Relaxed crystal structures

Ca2Pd6Sb (C2/m), relaxed in r2SCAN:
{"group": "C2/m", "cell": {"a": 9.91, "b": 5.695, "c": 6.275, "beta": 104.43}, "sites": [["Ca", "4i", 0.3586, 0, 0.1642], ["Pd", "4i", 0.1202, 0, 0.6817], ["Pd", "8j", 0.1391, 0.2614, 0.3203], ["Sb", "2a", 0, 0, 0]]}

Ca3Pd4As4 (Immm), relaxed in r2SCAN:
{"group": "Immm", "cell": {"a": 4.269, "b": 4.132, "c": 25.092}, "sites": [["Ca", "2a", 0, 0, 0], ["Ca", "4j", 0.5, 0, 0.1473], ["Pd", "4i", 0, 0, 0.2504], ["Pd", "4j", 0.5, 0, 0.4047], ["As", "4i", 0, 0, 0.4497], ["As", "4j", 0.5, 0, 0.3078]]}

Ca2Pd4As3 (I-4m2), relaxed in r2SCAN:
{"group": "I-4m2", "cell": {"a": 4.226, "c": 19.886}, "sites": [["Ca", "4e", 0, 0, 0.1278], ["Pd", "4e", 0, 0, 0.3049], ["Pd", "4f", 0, 0.5, 0.0006], ["As", "2c", 0, 0.5, 0.25], ["As", "4e", 0, 0, 0.426]]}

Ca2Pd4As3 (P-62m), relaxed in r2SCAN:
{"group": "P-62m", "cell": {"a": 13.571, "c": 4.197}, "sites": [["Ca", "2c", "1/3", "2/3", 0], ["Ca", "3g", 0.8151, 0, 0.5], ["Ca", "3f", 0.4402, 0, 0], ["Pd", "6k", 0.3592, 0.4826, 0.5], ["Pd", "6j", 0.1845, 0.3777, 0], ["Pd", "3g", 0.2739, 0, 0.5], ["Pd", "1a", 0, 0, 0], ["As", "6k", 0.1744, 0.4811, 0.5], ["As", "3f", 0.1768, 0, 0], ["As", "3f", 0.6488, 0, 0]]}

Ca2Pd4As3 (I-4m2), relaxed in PBEsol:
{"group": "I-4m2", "cell": {"a": 4.196, "c": 19.717}, "sites": [["Ca", "4e", 0, 0, 0.1275], ["Pd", "4e", 0, 0, 0.3048], ["Pd", "4f", 0, 0.5, 0.0005], ["As", "2c", 0, 0.5, 0.25], ["As", "4e", 0, 0, 0.4262]]}

Ca2Pd6Sb (Fm-3m), relaxed in r2SCAN:
{"group": "Fm-3m", "cell": {"a": 8.906}, "sites": [["Sb", "4a", 0, 0, 0], ["Ca", "8c", 0.25, 0.25, 0.25], ["Pd", "24e", 0.2833, 0, 0]]}

Ca2Pd6Sb (R-3m), relaxed in r2SCAN:
{"group": "R-3m", "cell": {"a": 5.739, "c": 18.1}, "sites": [["Sb", "3a", 0, 0, 0], ["Ca", "6c", 0, 0, 0.2731], ["Pd", "18h", 0.1715, 0.8285, 0.1065]]}
